Relaxed structures from a DFT study of H at the coincidence interface of Ir(111) with N-terminated TiN(111)

They can include metastable forms and reference structures, such as a clean host or a free molecule. Learned potentials proposed many of the starting structures, and made any amorphous part.

A periodic cell (HIr93N52Ti39), relaxed in r2SCAN with the first 42 atoms held:
185
Lattice="10.8748 0 0 -5.4374 9.4178 0 0.0246 1.0838 21.7513" pbc="T T T"
Ti 7.55 0.943 17.796
Ti -0.409 1.743 17.827
Ti 2.505 2.425 17.762
Ti 5.468 3.04 17.786
Ti 0.479 4.67 17.812
Ti 3.389 5.272 17.8
Ti 1.255 7.512 17.805
Ti 4.16 8.182 17.803
Ti -3.866 8.955 17.81
Ti -0.899 9.644 17.826
Ti 8.428 3.881 17.874
Ti 6.262 5.952 17.871
Ti -1.74 6.808 17.893
N 5.825 1.366 18.747
N 0.884 2.955 18.691
N 3.794 3.553 18.684
N -2.586 10.158 18.69
N 8.801 2.199 18.814
N 6.695 4.219 18.769
N -1.159 5.136 18.775
N 1.765 5.807 18.752
N 4.616 6.474 18.802
N -3.465 7.292 18.777
N -0.461 7.974 18.8
N 5.375 9.483 18.754
N 2.506 8.688 18.97
Ir 9.23 3.09 20.644
Ir 5.172 5.687 20.643
Ir -1.414 7.909 20.645
Ir 1.109 3.146 20.675
Ir 3.842 3.274 20.67
Ir 6.533 3.368 20.664
Ir -0.319 5.431 20.665
Ir 2.393 5.567 20.666
Ir 1.184 7.924 20.712
Ir 3.858 7.929 20.713
Ir 6.763 7.881 20.669
Ir 2.51 10.25 20.707
Ir 5.287 10.157 20.667
Ir -2.848 10.258 20.674
Ir -0.138 10.369 20.663
Ir 7.953 5.562 20.823
Ir -0.233 1.31 1.113
Ir 2.489 1.342 1.103
Ir 7.888 1.32 1.107
Ir 5.183 1.371 1.11
Ir -1.603 3.645 1.148
Ir 1.107 3.662 1.113
Ir 3.822 3.706 1.115
Ir 6.522 3.72 1.149
Ir -0.201 6.027 1.113
Ir 2.483 6.029 1.14
Ir 5.216 6.076 1.107
Ir -4.263 8.402 1.111
Ir -1.56 8.415 1.119
Ir 1.122 8.408 1.138
Ir 3.864 8.395 1.134
Ir -2.896 6.067 1.151
Ir 9.28 0.548 3.326
Ir 1.121 0.561 3.332
Ir 3.832 0.561 3.344
Ir 6.562 0.552 3.32
Ir -0.244 2.905 3.334
Ir 2.473 2.911 3.341
Ir 5.205 2.903 3.35
Ir 7.918 2.899 3.339
Ir 1.131 5.264 3.334
Ir 3.855 5.274 3.341
Ir 6.57 5.259 3.335
Ir 2.496 7.617 3.327
Ir 5.217 7.62 3.318
Ir -1.593 5.256 3.361
Ir -2.953 7.617 3.354
Ir -0.222 7.623 3.353
Ir 2.488 4.491 5.548
Ir -1.586 6.837 5.55
Ir 1.125 2.129 5.573
Ir 3.833 2.122 5.554
Ir 6.549 2.121 5.564
Ir 9.278 2.119 5.561
Ir -0.217 4.48 5.563
Ir 5.21 4.471 5.557
Ir 7.935 4.471 5.567
Ir 1.133 6.843 5.559
Ir 3.857 6.828 5.567
Ir 6.572 6.824 5.554
Ir -2.966 9.197 5.57
Ir -0.249 9.193 5.559
Ir 2.482 9.189 5.561
Ir 5.196 9.186 5.556
Ir 3.876 3.707 7.743
Ir -0.26 1.339 7.773
Ir 7.901 1.315 7.778
Ir 2.438 1.38 7.818
Ir 5.149 1.356 7.776
Ir -1.562 3.669 7.775
Ir 1.188 3.748 7.793
Ir 6.58 3.653 7.791
Ir -2.932 6.02 7.767
Ir 5.229 5.988 7.773
Ir -0.213 6.08 7.772
Ir 2.524 6.093 7.78
Ir -4.353 8.384 7.775
Ir -1.642 8.415 7.783
Ir 1.108 8.44 7.776
Ir 3.855 8.405 7.775
H 4.115 3.806 9.466
Ir 6.376 0.719 9.934
Ir 8.136 2.717 9.943
Ir -0.055 2.924 9.934
Ir 6.701 5.077 9.937
Ir -1.504 5.23 9.933
Ir 1.21 5.424 9.927
Ir -3.049 7.532 9.938
Ir -0.289 7.715 9.935
Ir 2.492 7.872 9.932
Ir 3.598 0.557 9.971
Ir 5.093 7.344 9.952
Ir -4.642 9.808 9.956
Ir 2.684 3.137 10.063
N 3.733 3.614 11.742
N 4.629 6.558 11.75
N 5.914 1.41 11.765
N 8.758 2.164 11.772
N 0.825 2.867 11.764
N 6.665 4.399 11.806
N 1.652 5.755 11.846
N 2.561 8.673 11.763
N 5.444 9.455 11.765
N 2.987 0.667 11.872
N -1.289 5.082 11.908
N -3.31 7.271 11.9
N -0.375 7.925 11.908
Ti 4.246 1.918 12.642
Ti 7.105 2.692 12.717
Ti 2.079 4.058 12.727
Ti 4.963 4.856 12.668
Ti 2.932 6.992 12.724
Ti 1.28 1.168 12.76
Ti -0.861 3.355 12.763
Ti 7.913 5.576 12.81
Ti 0.01 6.227 12.801
Ti 5.856 7.76 12.763
Ti -2.024 8.425 12.812
Ti 0.905 9.158 12.767
Ti 3.779 9.913 12.786
N 7.536 0.953 14.077
N -0.42 1.699 14.073
N 2.508 2.412 14.074
N 5.44 3.124 14.057
N 8.362 3.857 14.107
N 0.415 4.583 14.113
N 3.364 5.307 14.065
N 6.272 6.04 14.11
N 1.276 7.48 14.111
N 4.194 8.208 14.074
N -3.764 8.934 14.116
N -0.818 9.652 14.105
N -1.673 6.755 14.155
Ti 3.788 3.617 15.234
Ti 5.87 1.403 15.265
Ti 8.753 2.159 15.294
Ti 0.806 2.904 15.264
Ti 6.69 4.332 15.299
Ti -1.263 5.077 15.331
Ti 1.722 5.802 15.289
Ti 4.623 6.539 15.284
Ti -3.361 7.259 15.327
Ti -0.384 7.947 15.329
Ti 2.534 8.678 15.294
Ti 5.407 9.445 15.289
Ti -2.505 10.145 15.268
N 1.246 1.214 16.45
N 4.186 1.917 16.437
N 2.112 4.106 16.44
N 7.114 2.635 16.485
N -0.838 3.384 16.485
N 5.026 4.816 16.465
N 7.941 5.549 16.526
N 0.021 6.285 16.498
N 2.937 7.002 16.5
N 5.835 7.73 16.494
N -2.094 8.448 16.487
N 0.849 9.167 16.502
N 3.758 9.898 16.507

A periodic cell (HIr93N52Ti39), relaxed in r2SCAN with the first 42 atoms held:
185
Lattice="10.8748 0 0 -5.4374 9.4178 0 0.0246 1.0838 21.7513" pbc="T T T"
Ti 7.55 0.943 17.796
Ti -0.409 1.743 17.827
Ti 2.505 2.425 17.762
Ti 5.468 3.04 17.786
Ti 0.479 4.67 17.812
Ti 3.389 5.272 17.8
Ti 1.255 7.512 17.805
Ti 4.16 8.182 17.803
Ti -3.866 8.955 17.81
Ti -0.899 9.644 17.826
Ti 8.428 3.881 17.874
Ti 6.262 5.952 17.871
Ti -1.74 6.808 17.893
N 5.825 1.366 18.747
N 0.884 2.955 18.691
N 3.794 3.553 18.684
N -2.586 10.158 18.69
N 8.801 2.199 18.814
N 6.695 4.219 18.769
N -1.159 5.136 18.775
N 1.765 5.807 18.752
N 4.616 6.474 18.802
N -3.465 7.292 18.777
N -0.461 7.974 18.8
N 5.375 9.483 18.754
N 2.506 8.688 18.97
Ir 9.23 3.09 20.644
Ir 5.172 5.687 20.643
Ir -1.414 7.909 20.645
Ir 1.109 3.146 20.675
Ir 3.842 3.274 20.67
Ir 6.533 3.368 20.664
Ir -0.319 5.431 20.665
Ir 2.393 5.567 20.666
Ir 1.184 7.924 20.712
Ir 3.858 7.929 20.713
Ir 6.763 7.881 20.669
Ir 2.51 10.25 20.707
Ir 5.287 10.157 20.667
Ir -2.848 10.258 20.674
Ir -0.138 10.369 20.663
Ir 7.953 5.562 20.823
Ir -0.23 1.31 1.112
Ir 2.492 1.341 1.103
Ir 7.891 1.32 1.107
Ir 5.186 1.371 1.11
Ir -1.6 3.645 1.148
Ir 1.109 3.662 1.112
Ir 3.825 3.706 1.114
Ir 6.525 3.719 1.148
Ir -0.199 6.028 1.11
Ir 2.486 6.03 1.139
Ir 5.219 6.076 1.106
Ir -4.259 8.401 1.109
Ir -1.558 8.415 1.115
Ir 1.125 8.408 1.138
Ir 3.867 8.396 1.133
Ir -2.894 6.067 1.151
Ir 9.286 0.548 3.325
Ir 1.127 0.561 3.331
Ir 3.836 0.563 3.345
Ir 6.566 0.552 3.32
Ir -0.24 2.905 3.333
Ir 2.478 2.911 3.338
Ir 5.212 2.904 3.348
Ir 7.923 2.899 3.339
Ir 1.137 5.264 3.332
Ir 3.863 5.275 3.337
Ir 6.58 5.26 3.331
Ir 2.5 7.619 3.325
Ir 5.223 7.621 3.317
Ir -1.588 5.256 3.359
Ir -2.947 7.617 3.352
Ir -0.218 7.624 3.351
Ir 2.501 4.494 5.541
Ir 1.133 2.13 5.57
Ir 3.84 2.126 5.555
Ir 6.557 2.118 5.563
Ir 9.285 2.118 5.561
Ir -0.212 4.481 5.558
Ir 5.221 4.471 5.55
Ir 7.943 4.469 5.571
Ir -1.582 6.837 5.551
Ir 1.136 6.845 5.554
Ir 3.866 6.835 5.559
Ir 6.578 6.822 5.553
Ir -2.959 9.193 5.566
Ir -0.243 9.194 5.559
Ir 2.488 9.192 5.562
Ir 5.205 9.187 5.556
Ir 3.885 3.7 7.723
Ir 2.53 6.103 7.744
Ir -0.251 1.339 7.778
Ir 7.909 1.317 7.78
Ir 2.447 1.375 7.808
Ir 5.152 1.362 7.781
Ir -1.553 3.669 7.776
Ir 1.191 3.743 7.769
Ir 6.577 3.65 7.795
Ir -2.929 6.016 7.772
Ir 5.224 5.974 7.776
Ir -0.209 6.076 7.77
Ir -4.345 8.379 7.776
Ir -1.634 8.415 7.787
Ir 1.112 8.441 7.777
Ir 3.866 8.408 7.772
Ir 6.378 0.721 9.933
Ir 8.171 2.711 9.949
Ir 0.012 2.931 9.946
H 2.904 4.819 9.874
Ir 6.689 5.068 9.936
Ir -1.501 5.218 9.937
Ir 1.241 5.447 9.925
Ir 5.096 7.342 9.95
Ir -3.041 7.527 9.94
Ir -0.273 7.702 9.937
Ir 2.503 7.904 9.935
Ir 3.597 0.569 9.971
Ir 2.762 3.125 9.953
Ir -4.642 9.798 9.962
N 3.727 3.581 11.713
N 4.621 6.555 11.748
N 5.913 1.401 11.765
N 8.749 2.156 11.785
N 0.768 2.869 11.816
N 6.656 4.396 11.804
N 2.558 8.672 11.773
N 5.435 9.453 11.767
N 2.974 0.672 11.87
N -1.304 5.081 11.915
N 1.643 5.749 11.869
N -3.318 7.268 11.899
N -0.378 7.924 11.909
Ti 4.245 1.909 12.642
Ti 4.945 4.842 12.645
Ti 7.092 2.688 12.714
Ti 2.063 4.032 12.713
Ti 2.928 6.988 12.727
Ti 1.27 1.165 12.759
Ti -0.888 3.357 12.779
Ti 7.898 5.577 12.815
Ti -0.001 6.224 12.793
Ti 5.848 7.756 12.768
Ti -2.032 8.425 12.805
Ti 0.901 9.152 12.777
Ti 3.772 9.91 12.797
N 7.53 0.951 14.083
N -0.431 1.694 14.088
N 2.501 2.412 14.073
N 5.432 3.122 14.053
N 8.348 3.856 14.114
N 0.406 4.583 14.122
N 3.362 5.302 14.059
N 6.267 6.038 14.11
N 1.271 7.476 14.113
N 4.189 8.204 14.077
N -3.771 8.933 14.115
N -0.825 9.649 14.104
N -1.68 6.755 14.155
Ti 3.783 3.617 15.229
Ti 5.864 1.399 15.266
Ti 8.742 2.154 15.301
Ti 0.799 2.902 15.271
Ti 6.683 4.331 15.299
Ti -1.268 5.077 15.335
Ti 1.717 5.799 15.287
Ti 4.621 6.536 15.283
Ti -3.365 7.259 15.329
Ti -0.39 7.946 15.329
Ti 2.531 8.674 15.299
Ti 5.401 9.441 15.295
Ti -2.509 10.143 15.266
N 4.182 1.916 16.436
N 2.108 4.105 16.439
N 1.243 1.213 16.451
N 7.108 2.635 16.487
N -0.842 3.384 16.487
N 5.021 4.814 16.464
N 7.937 5.549 16.527
N 0.018 6.284 16.498
N 2.934 6.999 16.501
N 5.833 7.728 16.496
N -2.098 8.448 16.487
N 0.844 9.166 16.503
N 3.755 9.896 16.51

A periodic cell (HIr93N52Ti39), relaxed in r2SCAN with the first 42 atoms held:
185
Lattice="10.8748 0 0 -5.4374 9.4178 0 0.0246 1.0838 21.7513" pbc="T T T"
Ti 7.55 0.943 17.796
Ti -0.409 1.743 17.827
Ti 2.505 2.425 17.762
Ti 5.468 3.04 17.786
Ti 0.479 4.67 17.812
Ti 3.389 5.272 17.8
Ti 1.255 7.512 17.805
Ti 4.16 8.182 17.803
Ti -3.866 8.955 17.81
Ti -0.899 9.644 17.826
Ti 8.428 3.881 17.874
Ti 6.262 5.952 17.871
Ti -1.74 6.808 17.893
N 5.825 1.366 18.747
N 0.884 2.955 18.691
N 3.794 3.553 18.684
N -2.586 10.158 18.69
N 8.801 2.199 18.814
N 6.695 4.219 18.769
N -1.159 5.136 18.775
N 1.765 5.807 18.752
N 4.616 6.474 18.802
N -3.465 7.292 18.777
N -0.461 7.974 18.8
N 5.375 9.483 18.754
N 2.506 8.688 18.97
Ir 9.23 3.09 20.644
Ir 5.172 5.687 20.643
Ir -1.414 7.909 20.645
Ir 1.109 3.146 20.675
Ir 3.842 3.274 20.67
Ir 6.533 3.368 20.664
Ir -0.319 5.431 20.665
Ir 2.393 5.567 20.666
Ir 1.184 7.924 20.712
Ir 3.858 7.929 20.713
Ir 6.763 7.881 20.669
Ir 2.51 10.25 20.707
Ir 5.287 10.157 20.667
Ir -2.848 10.258 20.674
Ir -0.138 10.369 20.663
Ir 7.953 5.562 20.823
Ir -0.232 1.307 1.113
Ir 2.49 1.34 1.103
Ir 7.889 1.317 1.107
Ir 5.183 1.368 1.11
Ir -1.602 3.643 1.149
Ir 1.107 3.66 1.113
Ir 3.823 3.704 1.114
Ir 6.523 3.717 1.148
Ir -0.2 6.026 1.109
Ir 2.483 6.027 1.14
Ir 5.217 6.074 1.107
Ir -4.262 8.399 1.112
Ir -1.56 8.412 1.116
Ir 1.122 8.405 1.139
Ir 3.864 8.393 1.134
Ir -2.896 6.064 1.155
Ir 6.562 0.547 3.318
Ir 9.282 0.543 3.327
Ir 1.123 0.556 3.333
Ir 3.832 0.557 3.347
Ir -0.243 2.901 3.335
Ir 2.474 2.907 3.34
Ir 5.207 2.899 3.347
Ir 7.92 2.894 3.338
Ir 1.132 5.26 3.335
Ir 3.857 5.271 3.338
Ir 6.576 5.256 3.332
Ir 2.495 7.614 3.325
Ir 5.218 7.616 3.318
Ir -1.592 5.252 3.363
Ir -2.951 7.611 3.355
Ir -0.223 7.619 3.354
Ir 2.494 4.487 5.545
Ir 5.21 4.465 5.546
Ir 1.126 2.122 5.572
Ir 3.833 2.122 5.559
Ir 6.551 2.106 5.554
Ir 9.283 2.111 5.563
Ir -0.216 4.474 5.558
Ir 7.938 4.462 5.573
Ir -1.588 6.829 5.561
Ir 1.132 6.835 5.564
Ir 3.855 6.827 5.561
Ir 6.571 6.817 5.558
Ir -2.964 9.187 5.567
Ir -0.25 9.185 5.562
Ir 2.481 9.182 5.563
Ir 5.2 9.18 5.558
Ir 6.574 3.638 7.746
Ir 3.872 3.696 7.743
Ir -0.258 1.333 7.779
Ir 7.905 1.31 7.781
Ir 2.439 1.372 7.817
Ir 5.152 1.354 7.777
Ir -1.559 3.667 7.783
Ir 1.193 3.747 7.788
Ir -2.944 5.999 7.785
Ir 5.208 5.974 7.761
Ir -0.215 6.069 7.783
Ir 2.527 6.087 7.781
Ir -4.348 8.37 7.781
Ir -1.645 8.409 7.791
Ir 1.104 8.434 7.781
Ir 3.855 8.402 7.773
Ir 6.38 0.713 9.935
Ir 0.003 2.924 9.945
Ir 2.743 3.131 9.931
H 5.299 4.156 9.912
Ir 6.621 5.033 9.924
Ir -1.501 5.215 9.941
Ir 1.243 5.403 9.933
Ir 5.094 7.347 9.94
Ir -3.048 7.517 9.941
Ir -0.29 7.705 9.938
Ir 2.492 7.878 9.936
Ir 3.603 0.578 9.974
Ir 8.169 2.704 9.951
Ir -4.646 9.789 9.964
N 3.717 3.603 11.677
N 5.918 1.41 11.764
N 8.753 2.162 11.786
N 0.77 2.872 11.812
N 6.679 4.399 11.846
N 1.655 5.761 11.847
N 4.621 6.581 11.75
N 2.557 8.679 11.766
N 5.438 9.462 11.772
N 2.978 0.678 11.868
N -1.285 5.085 11.913
N -3.315 7.291 11.906
N -0.378 7.928 11.906
Ti 4.243 1.927 12.625
Ti 4.952 4.863 12.606
Ti 7.1 2.685 12.724
Ti 2.068 4.049 12.689
Ti 2.927 7.001 12.732
Ti 1.275 1.176 12.758
Ti -0.88 3.359 12.787
Ti 7.914 5.591 12.781
Ti 0.007 6.233 12.804
Ti 5.853 7.771 12.777
Ti -2.022 8.438 12.814
Ti 0.901 9.159 12.776
Ti 3.773 9.914 12.798
N 7.532 0.957 14.082
N -0.428 1.699 14.089
N 2.507 2.42 14.066
N 5.43 3.126 14.051
N 8.356 3.864 14.117
N 0.414 4.588 14.117
N 3.372 5.304 14.051
N 6.274 6.043 14.109
N 1.274 7.479 14.11
N 4.191 8.21 14.078
N -3.769 8.941 14.119
N -0.82 9.655 14.103
N -1.673 6.761 14.157
Ti 3.786 3.621 15.22
Ti 5.865 1.4 15.269
Ti 8.745 2.156 15.306
Ti 0.804 2.909 15.267
Ti 6.685 4.338 15.292
Ti -1.268 5.08 15.332
Ti 1.716 5.802 15.287
Ti 4.619 6.539 15.281
Ti -3.361 7.261 15.327
Ti -0.384 7.95 15.33
Ti 2.534 8.678 15.298
Ti 5.404 9.448 15.296
Ti -2.506 10.145 15.266
N 4.184 1.921 16.433
N 2.112 4.108 16.436
N 1.246 1.217 16.451
N 7.109 2.638 16.486
N -0.84 3.387 16.486
N 5.022 4.818 16.46
N 7.939 5.551 16.525
N 0.02 6.286 16.499
N 2.936 7 16.5
N 5.835 7.729 16.494
N -2.096 8.451 16.487
N 0.846 9.168 16.505
N 3.757 9.899 16.512

A periodic cell (HIr93N52Ti39), relaxed in r2SCAN with the first 42 atoms held:
185
Lattice="10.8748 0 0 -5.4374 9.4178 0 0.0246 1.0838 21.7513" pbc="T T T"
Ti 7.55 0.943 17.796
Ti -0.409 1.743 17.827
Ti 2.505 2.425 17.762
Ti 5.468 3.04 17.786
Ti 0.479 4.67 17.812
Ti 3.389 5.272 17.8
Ti 1.255 7.512 17.805
Ti 4.16 8.182 17.803
Ti -3.866 8.955 17.81
Ti -0.899 9.644 17.826
Ti 8.428 3.881 17.874
Ti 6.262 5.952 17.871
Ti -1.74 6.808 17.893
N 5.825 1.366 18.747
N 0.884 2.955 18.691
N 3.794 3.553 18.684
N -2.586 10.158 18.69
N 8.801 2.199 18.814
N 6.695 4.219 18.769
N -1.159 5.136 18.775
N 1.765 5.807 18.752
N 4.616 6.474 18.802
N -3.465 7.292 18.777
N -0.461 7.974 18.8
N 5.375 9.483 18.754
N 2.506 8.688 18.97
Ir 9.23 3.09 20.644
Ir 5.172 5.687 20.643
Ir -1.414 7.909 20.645
Ir 1.109 3.146 20.675
Ir 3.842 3.274 20.67
Ir 6.533 3.368 20.664
Ir -0.319 5.431 20.665
Ir 2.393 5.567 20.666
Ir 1.184 7.924 20.712
Ir 3.858 7.929 20.713
Ir 6.763 7.881 20.669
Ir 2.51 10.25 20.707
Ir 5.287 10.157 20.667
Ir -2.848 10.258 20.674
Ir -0.138 10.369 20.663
Ir 7.953 5.562 20.823
Ir -0.231 1.308 1.113
Ir 2.492 1.34 1.103
Ir 7.891 1.318 1.107
Ir 5.186 1.369 1.11
Ir -1.6 3.643 1.145
Ir 1.109 3.661 1.112
Ir 3.825 3.704 1.114
Ir 6.525 3.717 1.149
Ir -0.199 6.025 1.11
Ir 2.486 6.027 1.14
Ir 5.219 6.074 1.107
Ir -4.26 8.4 1.111
Ir -1.558 8.412 1.117
Ir 1.125 8.406 1.139
Ir 3.866 8.393 1.133
Ir -2.893 6.064 1.151
Ir 6.566 0.548 3.319
Ir 9.284 0.544 3.326
Ir 1.125 0.557 3.33
Ir 3.836 0.558 3.344
Ir -0.24 2.902 3.333
Ir 2.478 2.908 3.339
Ir 5.212 2.9 3.347
Ir 7.923 2.896 3.339
Ir 1.138 5.259 3.335
Ir 3.862 5.271 3.339
Ir 6.58 5.257 3.331
Ir 2.5 7.614 3.327
Ir 5.222 7.617 3.319
Ir -1.587 5.253 3.359
Ir -2.947 7.613 3.353
Ir -0.217 7.619 3.351
Ir 2.499 4.489 5.547
Ir 5.22 4.467 5.55
Ir 1.129 2.127 5.568
Ir 3.838 2.123 5.555
Ir 6.556 2.113 5.562
Ir 9.286 2.113 5.561
Ir -0.213 4.477 5.558
Ir 7.943 4.464 5.569
Ir -1.581 6.83 5.551
Ir 1.139 6.837 5.559
Ir 3.862 6.826 5.567
Ir 6.577 6.817 5.553
Ir -2.962 9.191 5.566
Ir -0.244 9.184 5.556
Ir 2.487 9.183 5.561
Ir 5.202 9.181 5.557
Ir 3.879 3.711 7.725
Ir -0.254 1.336 7.781
Ir 7.913 1.312 7.777
Ir 2.438 1.369 7.793
Ir 5.168 1.35 7.757
Ir 6.577 3.647 7.789
Ir -1.554 3.662 7.776
Ir 1.197 3.746 7.786
Ir -2.929 6.01 7.77
Ir 5.228 5.969 7.78
Ir -0.206 6.071 7.777
Ir 2.532 6.085 7.782
Ir -4.347 8.375 7.776
Ir -1.637 8.402 7.776
Ir 1.111 8.435 7.779
Ir 3.861 8.399 7.775
H 4.174 2.301 9.806
Ir 6.4 0.703 9.933
Ir 8.156 2.705 9.947
Ir 0.003 2.92 9.944
Ir 6.697 5.052 9.935
Ir -1.497 5.217 9.938
Ir 1.222 5.406 9.931
Ir 5.093 7.335 9.949
Ir -3.047 7.519 9.939
Ir -0.29 7.714 9.936
Ir 2.495 7.871 9.934
Ir 3.598 0.55 9.96
Ir 2.758 3.175 9.964
Ir -4.643 9.789 9.961
N 3.723 3.626 11.716
N 4.622 6.565 11.75
N 5.907 1.409 11.765
N 8.749 2.16 11.781
N 0.764 2.869 11.815
N 6.66 4.401 11.809
N 1.646 5.764 11.849
N 2.557 8.674 11.765
N 5.436 9.458 11.769
N 2.979 0.682 11.875
N -1.299 5.085 11.914
N -3.316 7.271 11.899
N -0.378 7.928 11.908
Ti 4.949 4.861 12.648
Ti 4.243 1.921 12.66
Ti 7.095 2.691 12.716
Ti 2.062 4.054 12.687
Ti 2.926 6.997 12.734
Ti 1.271 1.173 12.754
Ti -0.888 3.359 12.78
Ti 7.903 5.581 12.816
Ti -0.001 6.23 12.802
Ti 5.851 7.762 12.768
Ti -2.03 8.434 12.8
Ti 0.9 9.162 12.771
Ti 3.771 9.911 12.794
N 7.53 0.954 14.081
N -0.431 1.697 14.087
N 2.503 2.421 14.069
N 5.432 3.125 14.053
N 8.349 3.859 14.114
N 0.408 4.587 14.118
N 3.36 5.308 14.062
N 6.266 6.042 14.11
N 1.271 7.481 14.111
N 4.189 8.21 14.077
N -3.77 8.938 14.115
N -0.825 9.655 14.103
N -1.679 6.759 14.155
Ti 3.782 3.624 15.228
Ti 5.865 1.403 15.268
Ti 8.744 2.158 15.3
Ti 0.804 2.908 15.264
Ti 6.682 4.333 15.299
Ti -1.269 5.079 15.336
Ti 1.716 5.803 15.286
Ti 4.621 6.542 15.285
Ti -3.364 7.26 15.328
Ti -0.39 7.95 15.327
Ti 2.529 8.677 15.298
Ti 5.401 9.446 15.294
Ti -2.509 10.144 15.268
N 1.243 1.216 16.45
N 4.182 1.919 16.435
N 2.108 4.107 16.438
N 7.109 2.637 16.487
N -0.841 3.386 16.486
N 5.021 4.817 16.465
N 7.938 5.551 16.527
N 0.018 6.287 16.498
N 2.933 7.002 16.501
N 5.833 7.731 16.495
N -2.098 8.451 16.487
N 0.845 9.168 16.503
N 3.755 9.899 16.509

A periodic cell (HIr93N52Ti39), relaxed in r2SCAN with the first 42 atoms held:
185
Lattice="10.8748 0 0 -5.4374 9.4178 0 0.0246 1.0838 21.7513" pbc="T T T"
Ti 7.55 0.943 17.796
Ti -0.409 1.743 17.827
Ti 2.505 2.425 17.762
Ti 5.468 3.04 17.786
Ti 0.479 4.67 17.812
Ti 3.389 5.272 17.8
Ti 1.255 7.512 17.805
Ti 4.16 8.182 17.803
Ti -3.866 8.955 17.81
Ti -0.899 9.644 17.826
Ti 8.428 3.881 17.874
Ti 6.262 5.952 17.871
Ti -1.74 6.808 17.893
N 5.825 1.366 18.747
N 0.884 2.955 18.691
N 3.794 3.553 18.684
N -2.586 10.158 18.69
N 8.801 2.199 18.814
N 6.695 4.219 18.769
N -1.159 5.136 18.775
N 1.765 5.807 18.752
N 4.616 6.474 18.802
N -3.465 7.292 18.777
N -0.461 7.974 18.8
N 5.375 9.483 18.754
N 2.506 8.688 18.97
Ir 9.23 3.09 20.644
Ir 5.172 5.687 20.643
Ir -1.414 7.909 20.645
Ir 1.109 3.146 20.675
Ir 3.842 3.274 20.67
Ir 6.533 3.368 20.664
Ir -0.319 5.431 20.665
Ir 2.393 5.567 20.666
Ir 1.184 7.924 20.712
Ir 3.858 7.929 20.713
Ir 6.763 7.881 20.669
Ir 2.51 10.25 20.707
Ir 5.287 10.157 20.667
Ir -2.848 10.258 20.674
Ir -0.138 10.369 20.663
Ir 7.953 5.562 20.823
Ir -0.231 1.311 1.113
Ir 2.491 1.343 1.103
Ir 7.891 1.321 1.106
Ir 5.186 1.371 1.11
Ir -1.599 3.646 1.147
Ir 1.11 3.664 1.111
Ir 3.825 3.707 1.115
Ir 6.526 3.72 1.149
Ir -0.198 6.028 1.109
Ir 2.485 6.03 1.138
Ir 5.218 6.077 1.106
Ir -4.26 8.402 1.111
Ir -1.557 8.415 1.117
Ir 1.125 8.409 1.139
Ir 3.866 8.395 1.133
Ir -2.894 6.068 1.153
Ir 9.286 0.549 3.326
Ir 1.125 0.562 3.331
Ir 3.836 0.564 3.345
Ir 6.566 0.554 3.32
Ir -0.239 2.906 3.334
Ir 2.477 2.913 3.338
Ir 5.21 2.906 3.347
Ir 7.923 2.901 3.337
Ir 1.138 5.266 3.334
Ir 3.862 5.277 3.339
Ir 6.58 5.262 3.331
Ir 2.5 7.619 3.327
Ir 5.222 7.622 3.32
Ir -1.586 5.259 3.357
Ir -2.947 7.618 3.352
Ir -0.217 7.627 3.353
Ir 2.501 4.494 5.545
Ir 1.13 2.131 5.569
Ir 3.834 2.135 5.556
Ir 6.555 2.12 5.558
Ir 9.285 2.119 5.561
Ir -0.209 4.486 5.553
Ir 5.218 4.473 5.553
Ir 7.947 4.474 5.566
Ir -1.581 6.839 5.55
Ir 1.14 6.845 5.562
Ir 3.861 6.832 5.567
Ir 6.577 6.825 5.554
Ir -2.962 9.196 5.563
Ir -0.244 9.194 5.559
Ir 2.487 9.19 5.562
Ir 5.203 9.186 5.558
Ir 5.15 1.356 7.75
Ir -0.255 1.342 7.779
Ir 7.92 1.319 7.763
Ir 2.44 1.382 7.811
Ir -1.545 3.677 7.764
Ir 3.882 3.707 7.753
Ir 6.578 3.67 7.763
Ir 1.199 3.755 7.784
Ir -2.926 6.02 7.769
Ir 5.222 5.98 7.78
Ir -0.208 6.084 7.777
Ir 2.532 6.091 7.784
Ir -4.346 8.385 7.774
Ir -1.637 8.418 7.78
Ir 1.115 8.444 7.782
Ir 3.857 8.406 7.781
H 6.368 2.402 9.773
Ir 8.185 2.73 9.941
Ir 0.017 2.932 9.947
Ir 2.76 3.139 9.933
Ir 6.696 5.085 9.937
Ir -1.495 5.216 9.94
Ir 1.222 5.412 9.936
Ir -3.04 7.528 9.94
Ir -0.288 7.728 9.933
Ir 2.495 7.854 9.935
Ir 3.581 0.565 9.973
Ir 6.346 0.727 9.953
Ir 5.104 7.342 9.951
Ir -4.65 9.798 9.96
N 3.725 3.604 11.667
N 4.622 6.561 11.745
N 5.901 1.387 11.815
N 8.744 2.151 11.793
N 0.769 2.868 11.811
N 6.659 4.395 11.806
N 1.648 5.756 11.848
N 2.557 8.663 11.769
N 5.434 9.452 11.767
N 2.974 0.67 11.873
N -1.3 5.083 11.915
N -3.317 7.271 11.899
N -0.386 7.917 11.912
Ti 4.226 1.922 12.639
Ti 4.943 4.846 12.632
Ti 7.095 2.69 12.73
Ti 2.065 4.045 12.69
Ti 2.931 6.984 12.737
Ti 1.268 1.167 12.759
Ti -0.887 3.355 12.774
Ti 7.899 5.578 12.812
Ti 0 6.223 12.806
Ti 5.848 7.756 12.773
Ti -2.033 8.423 12.816
Ti 0.896 9.143 12.767
Ti 3.767 9.904 12.79
N 7.53 0.945 14.088
N -0.431 1.692 14.086
N 2.506 2.414 14.063
N 5.431 3.124 14.052
N 8.349 3.853 14.112
N 0.411 4.58 14.116
N 3.362 5.3 14.054
N 6.267 6.038 14.109
N 1.271 7.472 14.115
N 4.19 8.205 14.078
N -3.771 8.934 14.118
N -0.827 9.646 14.112
N -1.68 6.753 14.156
Ti 3.784 3.62 15.222
Ti 5.861 1.396 15.269
Ti 8.745 2.154 15.303
Ti 0.804 2.904 15.265
Ti 6.681 4.333 15.299
Ti -1.271 5.074 15.333
Ti 1.718 5.795 15.287
Ti 4.622 6.536 15.283
Ti -3.364 7.257 15.329
Ti -0.39 7.942 15.332
Ti 2.531 8.671 15.297
Ti 5.402 9.44 15.295
Ti -2.51 10.141 15.269
N 4.182 1.916 16.435
N 2.108 4.103 16.439
N 1.243 1.214 16.45
N 7.108 2.634 16.486
N -0.842 3.382 16.486
N 5.02 4.814 16.464
N 7.938 5.548 16.527
N 0.019 6.283 16.499
N 2.934 6.998 16.501
N 5.833 7.727 16.496
N -2.098 8.447 16.488
N 0.844 9.165 16.504
N 3.754 9.895 16.51
